Relaxed point defects in CaTiGeO5 (C2/c)

Each is one defect in a periodic cell, named by the atoms that it adds and removes. Nearby atoms may have rearranged, and its site needn't be the most stable one. Unless it was free, the lattice is the bulk crystal's, which may come from another functional.

Cl in place of one O atom (Ca10ClGe10O49Ti10, charge +1), loosely relaxed in r2SCAN:
80
Lattice="6.2123 4.4406 -6.5213 7.1282 4.4406 6.5455 10.0054 -4.4406 0.0182" pbc="T T T"
Ca 8.852 2.903 -4.952
Cl 15.584 0.832 -4.894
Ge 12.16 1.601 -4.866
O 4.374 2.642 -3.97
O 11.006 2.596 -3.976
O 9.552 4.926 -3.778
O 12.894 0.527 -3.655
Ti 8.114 0.012 -3.253
Ti 11.4 4.437 -3.333
Ti 14.638 -0.116 -2.961
O 9.976 -0.491 -2.795
O 13.352 3.816 -2.812
O 6.521 3.906 -2.665
O 8.523 1.85 -2.56
O 11.884 6.261 -2.635
O 15.141 1.744 -2.333
Ca 14.224 5.861 -1.855
Ge 10.751 -1.628 -1.689
Ge 10.771 7.231 -1.674
O 7.423 -0.599 -1.616
Ca 10.733 1.515 -1.648
Ca 17.382 1.516 -1.573
Ge 7.389 2.801 -1.602
O 10.825 3.829 -1.644
O 17.333 3.828 -1.599
O 13.957 -0.732 -1.482
Ca 3.945 1.439 -1.453
Ge 13.998 2.797 -1.494
O 9.638 -2.786 -0.995
O 6.258 1.829 -0.65
O 9.617 6.281 -0.742
O 16.291 6.278 -0.656
O 12.857 1.835 -0.583
O 11.471 -0.56 -0.482
O 4.838 -0.537 -0.486
O 8.22 3.927 -0.523
O 21.626 3.865 -0.55
O 14.796 3.966 -0.443
Ti 10.081 4.447 -0.087
Ti 6.69 -0.016 -0.017
Ti 16.656 4.442 0.069
Ti 13.232 0.014 0.185
O 1.95 0.569 0.333
O 18.551 4.917 0.533
O 11.863 4.996 0.518
O 8.543 0.499 0.551
O 15.1 0.512 0.583
O 10.464 2.618 0.646
O 7.078 -1.843 0.726
O 17.068 2.584 0.712
O 13.8 7.089 0.706
O 13.723 -1.796 0.85
O 5.985 0.577 1.64
Ge 9.327 1.69 1.598
Ca 5.943 2.903 1.619
Ca 19.314 2.917 1.634
O 9.348 5.078 1.571
Ge 12.653 6.117 1.634
Ge 12.531 -2.811 1.662
O 12.461 0.639 1.691
Ge 15.938 1.622 1.673
O 15.981 5.055 1.665
Ca 12.566 2.963 1.757
Ca 8.951 -1.194 2.151
O 8.136 2.681 2.426
O 14.817 2.606 2.614
O 11.453 -1.823 2.657
O 16.78 0.512 2.762
O 13.432 5.004 2.771
O 9.992 0.721 2.943
Ti 8.642 4.491 3.101
Ti 11.913 -0.011 3.39
O 10.497 3.898 3.688
O 13.747 -0.5 3.791
O 19.035 1.851 3.91
O 12.369 1.817 4.04
O 8.059 3.666 4.776
Ge 11.194 2.808 4.899
Ca 14.535 1.528 4.968
Ti 7.296 4.329 6.195

Cl in place of one O atom (Ca10ClGe10O49Ti10, charge -1), loosely relaxed in r2SCAN:
80
Lattice="6.2123 4.4406 -6.5213 7.1282 4.4406 6.5455 10.0054 -4.4406 0.0182" pbc="T T T"
O 15.661 0.579 -4.893
Ca 8.779 2.937 -4.838
Ge 12.345 1.716 -4.565
O 10.945 2.788 -4.13
O 13.132 0.16 -4.006
O 4.5 2.443 -3.865
O 9.518 5.018 -3.753
Ti 14.874 -0.073 -3.324
Ti 11.334 4.494 -3.298
O 15.047 1.782 -2.675
O 6.705 3.978 -2.731
O 9.989 -0.458 -2.649
O 8.474 1.839 -2.557
O 13.111 4.129 -2.618
O 11.79 6.369 -2.619
Ge 13.348 2.361 -2.405
Ca 14.032 5.983 -1.66
Ge 10.729 -1.67 -1.609
O 7.401 -0.58 -1.603
O 14.071 -0.611 -1.616
Ca 4.026 1.535 -1.586
Ge 7.382 2.83 -1.586
Ge 20.684 2.839 -1.605
O 10.596 3.754 -1.647
Ca 17.197 1.624 -1.535
O 17.439 3.909 -1.532
Ca 10.441 1.429 -1.291
O 9.537 -2.666 -0.759
O 12.742 1.685 -0.816
O 6.225 1.846 -0.697
O 9.531 6.255 -0.74
O 16.291 6.289 -0.621
O 4.856 -0.496 -0.502
O 8.119 3.879 -0.37
O 21.471 3.854 -0.382
O 11.458 -0.709 -0.316
Cl 14.664 3.702 -0.268
Ti 6.662 -0.007 0.042
Ti 13.358 0.012 -0.044
Ti 10.002 4.427 -0.045
Ti 16.98 4.569 0.17
O 1.87 0.572 0.403
O 8.598 0.604 0.413
O 11.813 4.998 0.431
O 15.199 0.593 0.481
O 18.658 5.142 0.637
O 13.785 -1.817 0.742
O 13.783 6.999 0.684
O 7.149 -1.781 0.77
O 10.454 2.62 0.791
O 17.205 2.645 0.815
Ca 9.411 -1.544 1.515
Ge 12.583 -2.768 1.616
O 5.979 0.658 1.634
Ca 19.45 2.803 1.561
Ca 5.976 2.937 1.598
Ca 12.679 2.859 1.585
O 9.319 4.996 1.647
Ge 12.678 5.98 1.611
O 12.623 0.592 1.658
Ge 9.29 1.632 1.683
Ge 16.003 1.648 1.656
O 16.075 5.065 1.732
O 11.483 -1.811 2.626
O 8.144 2.583 2.609
O 16.76 0.476 2.738
O 14.905 2.553 2.697
O 13.462 4.815 2.671
O 10.022 0.487 2.806
Ti 8.579 4.452 3.242
Ti 11.902 0.036 3.283
Ti 15.264 4.408 3.31
O 10.393 3.947 3.815
O 13.725 -0.414 3.851
O 18.983 1.848 3.947
O 12.292 1.888 3.953
Ge 11.174 2.839 4.933
O 7.839 3.826 4.887
Ca 14.43 1.562 5.041
Ti 7.128 4.397 6.49

Cl in place of one O atom (Ca10ClGe10O49Ti10, atomic moments summing to 0.8 μB), relaxed in r2SCAN:
80
Lattice="6.2123 4.4406 -6.5213 7.1282 4.4406 6.5455 10.0054 -4.4406 0.0182" pbc="T T T"
O 15.526 0.598 -4.9
Ca 8.838 2.891 -4.887
Ge 12.281 1.681 -4.813
O 11.06 2.617 -3.964
O 4.432 2.544 -3.918
O 9.553 4.915 -3.79
O 12.987 0.474 -3.74
Ti 14.871 -0.017 -3.275
Ti 11.39 4.478 -3.281
O 13.232 4.083 -2.795
O 9.961 -0.478 -2.671
O 6.679 3.973 -2.744
O 8.486 1.846 -2.602
O 15.167 1.816 -2.598
O 11.796 6.336 -2.602
Ge 13.635 2.52 -2.021
Ca 14.028 6.031 -1.718
Ge 10.714 -1.66 -1.603
O 7.372 -0.592 -1.637
O 14.049 -0.615 -1.61
Ca 4.025 1.536 -1.604
Ge 7.394 2.824 -1.62
Ge 20.693 2.825 -1.582
O 10.694 3.808 -1.627
O 17.337 3.861 -1.567
Ca 17.304 1.565 -1.539
Ca 10.524 1.481 -1.439
O 9.535 -2.662 -0.75
O 12.734 1.674 -0.704
O 6.226 1.848 -0.73
O 9.537 6.26 -0.713
O 16.285 6.263 -0.636
O 4.836 -0.536 -0.472
O 21.482 3.843 -0.375
O 8.148 3.872 -0.419
O 11.444 -0.692 -0.319
Cl 14.558 3.754 -0.241
Ti 6.662 0.035 0.007
Ti 13.341 -0.04 -0.011
Ti 10.012 4.438 -0.019
Ti 16.963 4.517 0.109
O 1.829 0.553 0.44
O 8.558 0.609 0.389
O 15.19 0.572 0.48
O 11.805 5.003 0.475
O 18.712 5.034 0.482
O 13.783 -1.862 0.744
O 7.172 -1.773 0.746
O 13.792 7.015 0.699
O 10.439 2.623 0.762
O 17.175 2.633 0.789
Ca 9.422 -1.533 1.509
O 5.944 0.639 1.601
Ge 2.6 1.621 1.621
Ge 9.279 1.627 1.644
Ca 5.968 2.928 1.595
O 9.298 5.041 1.647
Ge 12.651 6.035 1.624
O 12.638 0.567 1.692
Ge 15.984 1.634 1.651
Ca 12.602 2.858 1.694
Ca 19.428 2.878 1.672
O 16.073 5.019 1.68
O 11.51 -1.857 2.642
O 8.151 2.592 2.591
O 14.869 2.566 2.651
O 13.433 4.881 2.703
O 10.03 0.481 2.756
O 16.739 0.483 2.753
Ti 8.568 4.465 3.237
Ti 11.895 0.005 3.266
Ti 15.246 4.411 3.298
O 10.391 3.946 3.807
O 13.707 -0.445 3.879
O 12.279 1.864 3.956
O 18.976 1.861 3.952
Ge 11.167 2.83 4.924
O 7.821 3.845 4.884
Ca 14.461 1.545 4.975
Ti 7.127 4.403 6.507

Cl in place of one O atom (Ca10ClGe10O49Ti10, charge +1), loosely relaxed in HSE06:
80
Lattice="6.2123 4.4406 -6.5213 7.1282 4.4406 6.5455 10.0054 -4.4406 0.0182" pbc="T T T"
O 15.495 0.581 -4.884
Ca 8.8 2.881 -4.888
Ge 12.256 1.694 -4.826
O 11.019 2.617 -3.996
O 4.409 2.6 -3.93
O 9.59 4.945 -3.774
O 13 0.621 -3.661
Ti 14.854 -0.025 -3.255
Ti 11.372 4.446 -3.285
Ti 8.124 -0.014 -3.234
O 13.271 3.869 -2.866
O 6.64 3.955 -2.751
O 9.962 -0.492 -2.681
O 8.492 1.855 -2.589
O 11.834 6.274 -2.578
O 15.22 1.828 -2.544
Ge 13.822 2.583 -1.844
Ca 14.077 6.056 -1.795
Ge 10.725 -1.65 -1.601
O 7.397 -0.572 -1.628
O 14.073 -0.6 -1.598
Ca 4.048 1.544 -1.608
Ca 17.38 1.578 -1.552
Ge 7.395 2.833 -1.623
Ge 20.727 2.813 -1.603
O 10.752 3.842 -1.624
O 17.342 3.884 -1.567
Ca 10.572 1.51 -1.512
O 12.761 1.673 -0.818
O 9.575 -2.644 -0.715
O 6.26 1.862 -0.693
O 9.594 6.274 -0.691
O 16.323 6.267 -0.617
O 4.85 -0.491 -0.513
O 8.178 3.923 -0.492
O 21.524 3.893 -0.469
O 11.483 -0.65 -0.371
Cl 14.514 3.849 -0.167
Ti 6.672 0.036 0.01
Ti 13.328 -0.045 0.01
Ti 10.017 4.448 0
Ti 16.98 4.52 0.124
O 1.822 0.529 0.499
O 8.538 0.56 0.459
O 15.145 0.578 0.521
O 18.713 4.966 0.548
O 11.782 4.97 0.571
O 7.13 -1.788 0.711
O 13.761 -1.848 0.74
O 10.416 2.617 0.72
O 13.753 7.027 0.69
O 17.133 2.632 0.765
Ca 9.361 -1.536 1.567
O 5.96 0.609 1.63
Ge 2.597 1.625 1.629
Ge 9.288 1.629 1.638
Ca 5.956 2.915 1.611
O 9.276 5.037 1.641
Ge 12.638 6.06 1.641
O 12.604 0.604 1.668
Ge 15.967 1.639 1.662
Ca 19.369 2.87 1.722
O 16.069 5.014 1.675
Ca 12.526 2.903 1.815
O 11.509 -1.837 2.624
O 8.154 2.607 2.566
O 14.862 2.599 2.642
O 13.441 4.951 2.743
O 10.046 0.527 2.785
O 16.741 0.503 2.761
Ti 8.567 4.463 3.244
Ti 11.907 0.005 3.273
O 13.712 -0.504 3.829
O 10.412 3.903 3.766
O 12.306 1.84 4.002
O 18.982 1.849 3.968
Ca 14.509 1.55 4.943
Ge 11.185 2.835 4.93
O 7.868 3.856 4.895
Ti 7.125 4.418 6.513

Cl in place of one O atom (Ca10ClGe10O49Ti10, charge -1), loosely relaxed in HSE06:
80
Lattice="6.2123 4.4406 -6.5213 7.1282 4.4406 6.5455 10.0054 -4.4406 0.0182" pbc="T T T"
O 15.662 0.563 -4.895
Ca 8.792 2.923 -4.838
Ge 12.341 1.714 -4.573
O 10.951 2.79 -4.125
O 13.142 0.159 -4.029
O 4.515 2.447 -3.867
O 9.533 5.017 -3.767
Ti 14.864 -0.072 -3.329
Ti 11.34 4.485 -3.301
Ti 8.135 -0.029 -3.237
O 15.033 1.774 -2.677
O 6.684 3.98 -2.71
O 9.971 -0.46 -2.632
O 8.461 1.838 -2.555
O 13.102 4.116 -2.605
O 11.774 6.36 -2.621
Ge 13.343 2.354 -2.401
Ca 14.025 5.985 -1.666
Ge 10.725 -1.669 -1.61
O 7.403 -0.568 -1.603
O 14.067 -0.601 -1.612
Ca 4.028 1.549 -1.587
Ge 7.379 2.832 -1.585
Ge 20.685 2.84 -1.608
O 10.598 3.768 -1.64
Ca 17.194 1.642 -1.536
O 17.439 3.924 -1.533
Ca 10.442 1.439 -1.301
O 9.547 -2.666 -0.75
O 12.746 1.676 -0.816
O 6.234 1.846 -0.692
O 9.545 6.259 -0.731
O 16.302 6.289 -0.624
O 4.875 -0.492 -0.526
O 8.131 3.879 -0.387
O 21.487 3.854 -0.403
O 11.467 -0.704 -0.338
Cl 14.659 3.703 -0.271
Ti 6.665 -0.006 0.043
Ti 13.356 0.008 -0.045
Ti 10.001 4.426 -0.046
Ti 16.974 4.571 0.171
O 1.862 0.572 0.426
O 8.59 0.6 0.433
O 15.185 0.593 0.5
O 11.799 4.999 0.453
O 18.636 5.138 0.648
O 13.777 -1.817 0.743
O 13.779 7.002 0.682
O 7.141 -1.777 0.77
O 10.447 2.619 0.784
O 17.199 2.646 0.81
Ca 9.405 -1.558 1.525
Ge 12.587 -2.767 1.622
O 5.978 0.648 1.631
Ca 19.445 2.799 1.572
Ca 5.975 2.924 1.602
Ca 12.686 2.853 1.578
O 9.318 4.988 1.647
Ge 12.683 5.98 1.61
O 12.623 0.587 1.659
Ge 9.293 1.631 1.682
Ge 16.005 1.65 1.654
O 16.078 5.055 1.735
O 11.492 -1.805 2.623
O 8.159 2.586 2.61
O 16.772 0.476 2.718
O 14.918 2.562 2.691
O 13.474 4.817 2.655
O 10.039 0.489 2.788
Ti 8.579 4.453 3.24
Ti 11.906 0.035 3.282
O 10.382 3.949 3.834
O 13.717 -0.411 3.867
O 18.97 1.84 3.952
O 12.283 1.887 3.95
Ge 11.177 2.841 4.933
O 7.839 3.833 4.888
Ca 14.436 1.574 5.04
Ti 7.131 4.398 6.489

Cl in place of one O atom (Ca10ClGe10O49Ti10, atomic moments summing to 0.9 μB), loosely relaxed in HSE06:
80
Lattice="6.2123 4.4406 -6.5213 7.1282 4.4406 6.5455 10.0054 -4.4406 0.0182" pbc="T T T"
O 15.493 0.582 -4.885
Ge 12.252 1.685 -4.853
Ca 8.817 2.873 -4.919
O 11.023 2.626 -4.013
O 4.389 2.616 -3.938
O 9.592 4.937 -3.78
O 13.023 0.702 -3.609
Ti 11.386 4.434 -3.305
Ti 14.842 -0.012 -3.245
O 13.278 3.874 -2.859
O 9.96 -0.487 -2.672
O 6.637 3.963 -2.738
O 8.493 1.86 -2.572
O 11.846 6.272 -2.583
O 15.238 1.832 -2.523
Ge 13.805 2.557 -1.864
Ca 14.103 6.056 -1.788
Ge 10.717 -1.652 -1.6
O 7.381 -0.579 -1.613
O 14.068 -0.596 -1.599
Ca 4.054 1.56 -1.622
Ge 7.392 2.835 -1.618
Ge 20.735 2.812 -1.62
O 10.759 3.837 -1.625
O 17.358 3.848 -1.639
Ca 10.563 1.508 -1.5
Ca 17.376 1.577 -1.522
O 12.753 1.665 -0.814
O 9.565 -2.648 -0.717
O 6.255 1.872 -0.687
O 9.605 6.269 -0.708
O 16.255 6.341 -0.66
O 4.85 -0.469 -0.52
O 8.185 3.921 -0.487
O 21.533 3.885 -0.481
O 11.468 -0.661 -0.361
Cl 14.49 3.828 -0.157
Ti 6.679 0.026 -0.012
Ti 13.321 -0.046 0.036
Ti 10.027 4.452 -0.009
Ti 16.896 4.486 0.092
O 8.554 0.578 0.434
O 1.823 0.526 0.493
O 15.138 0.544 0.543
O 18.786 4.929 0.564
O 11.785 4.976 0.576
O 13.763 -1.858 0.736
O 7.146 -1.763 0.725
O 10.429 2.623 0.725
O 13.746 7.032 0.707
O 17.173 2.54 0.801
Ca 9.367 -1.535 1.562
O 5.966 0.614 1.637
Ge 2.599 1.617 1.626
Ge 9.292 1.633 1.629
Ca 5.955 2.899 1.621
O 9.279 5.035 1.634
O 12.604 0.609 1.652
Ge 15.971 1.614 1.677
Ca 19.326 2.893 1.685
O 16.011 5.035 1.727
Ge 12.63 6.065 1.657
Ca 12.533 2.895 1.825
O 11.506 -1.844 2.602
O 8.164 2.606 2.566
O 14.864 2.586 2.654
O 10.041 0.521 2.767
O 16.731 0.466 2.782
O 13.408 4.954 2.774
Ti 8.572 4.469 3.237
Ti 11.897 -0.007 3.297
Ti 15.256 4.433 3.283
O 10.432 3.937 3.746
O 13.729 -0.499 3.81
O 12.287 1.846 4.002
O 18.974 1.852 3.967
Ge 11.167 2.855 4.931
O 7.878 3.859 4.898
Ca 14.475 1.55 4.978
Ti 7.125 4.412 6.511
